Relaxed surfaces of Pb (Fm-3m)

Miller indices refer to the conventional cell with roughly a = 4.9 Å. A slab's termination, or an adsorbate's site, needn't be the most stable one. Unless it was free, the lattice is the bulk crystal's, which may come from another functional.

A (111) slab (Pb5), relaxed in r2SCAN+rVV10:
5
Lattice="3.5054 0 0 -1.7527 3.0358 0 0 0 25.8685" pbc="T T F"
Pb 0 0 7.427
Pb 0 2.024 10.086
Pb 1.753 1.012 12.934
Pb 0 0 15.783
Pb 0 2.024 18.442

A (100) slab (Pb6), relaxed in r2SCAN+rVV10:
6
Lattice="3.5054 0 0 0 3.5054 0 0 0 26.8134" pbc="T T F"
Pb 0 0 7.319
Pb 1.753 1.753 9.583
Pb 0 0 12.217
Pb 1.753 1.753 14.596
Pb 0 0 17.23
Pb 1.753 1.753 19.495

A (110) slab (Pb9), relaxed in r2SCAN+rVV10:
9
Lattice="3.5054 0 0 0 4.9574 0 0 0 28.4415" pbc="T T F"
Pb 0 0 7.49
Pb 1.753 2.479 8.907
Pb 0 0 10.756
Pb 1.753 2.479 12.402
Pb 0 0 14.221
Pb 1.753 2.479 16.039
Pb 0 0 17.685
Pb 1.753 2.479 19.534
Pb 0 0 20.952

A (331) slab (Pb28), relaxed in r2SCAN+rVV10:
28
Lattice="3.5054 0 0 0 15.2796 0 0 0 30.3422" pbc="T T F"
Pb 0 0.175 7.435
Pb 1.753 2.848 8.442
Pb 0 10.551 8.603
Pb 1.753 13.327 9.434
Pb 0 5.66 9.618
Pb 0 0.86 10.624
Pb 1.753 8.458 10.573
Pb 1.753 3.643 11.713
Pb 0 11.305 11.766
Pb 1.753 14.06 12.821
Pb 0 6.463 12.895
Pb 1.753 9.257 13.919
Pb 0 1.606 14.009
Pb 1.753 4.441 15.161
Pb 0 12.045 15.181
Pb 1.753 14.879 16.334
Pb 0 7.229 16.423
Pb 1.753 10.023 17.447
Pb 0 2.426 17.521
Pb 1.753 5.181 18.576
Pb 0 12.842 18.629
Pb 1.753 0.346 19.718
Pb 0 8.028 19.769
Pb 1.753 10.826 20.724
Pb 0 3.159 20.908
Pb 1.753 5.935 21.739
Pb 0 13.638 21.9
Pb 1.753 1.031 22.907

A (311) slab (Pb20), relaxed in r2SCAN+rVV10:
20
Lattice="3.5054 0 0 0 11.626 0 0 0 29.367" pbc="T T F"
Pb 0 0.083 7.424
Pb 1.753 9.206 8.689
Pb 0 3.147 8.791
Pb 1.753 0.593 10.209
Pb 0 6.389 10.205
Pb 1.753 3.721 11.59
Pb 0 9.503 11.628
Pb 1.753 6.858 13.046
Pb 0 1.025 13.222
Pb 1.753 9.992 14.624
Pb 0 4.276 14.743
Pb 1.753 1.618 16.145
Pb 0 7.41 16.321
Pb 1.753 4.766 17.739
Pb 0 10.548 17.777
Pb 0 2.049 19.158
Pb 1.753 7.88 19.162
Pb 1.753 11.121 20.576
Pb 0 5.062 20.678
Pb 1.753 2.559 21.943

A (211) slab (Pb15), relaxed in r2SCAN+rVV10:
15
Lattice="3.5054 0 0 0 8.5864 0 0 0 28.5868" pbc="T T F"
Pb 0 0.002 7.389
Pb 1.753 5.912 8.305
Pb 0 2.846 9.176
Pb 1.753 0.069 10.233
Pb 0 5.771 11.208
Pb 1.753 2.894 12.186
Pb 0 8.545 13.259
Pb 1.753 5.724 14.293
Pb 0 2.903 15.328
Pb 1.753 8.555 16.4
Pb 0 5.678 17.379
Pb 1.753 2.794 18.354
Pb 0 0.016 19.411
Pb 1.753 5.537 20.281
Pb 0 2.86 21.198

A (210) slab (Pb28), relaxed in r2SCAN+rVV10:
28
Lattice="4.9574 0 0 0 11.085 0 0 0 29.939" pbc="T T F"
Pb 0 11.048 7.556
Pb 2.479 2.095 8.392
Pb 0 7.901 8.536
Pb 0 4.427 9.485
Pb 2.479 9.981 9.495
Pb 2.479 6.596 10.413
Pb 0 1.156 10.581
Pb 2.479 3.27 11.504
Pb 0 8.783 11.725
Pb 0 5.447 12.697
Pb 2.479 10.972 12.732
Pb 2.479 7.627 13.71
Pb 0 2.151 13.887
Pb 2.479 4.418 14.925
Pb 0 9.992 15.014
Pb 2.479 1.174 16.052
Pb 0 6.784 16.229
Pb 0 3.439 17.207
Pb 2.479 8.964 17.242
Pb 2.479 5.627 18.214
Pb 0 0.055 18.435
Pb 2.479 2.169 19.358
Pb 0 7.815 19.526
Pb 0 4.429 20.444
Pb 2.479 9.984 20.454
Pb 2.479 6.51 21.403
Pb 0 1.23 21.547
Pb 2.479 3.362 22.383
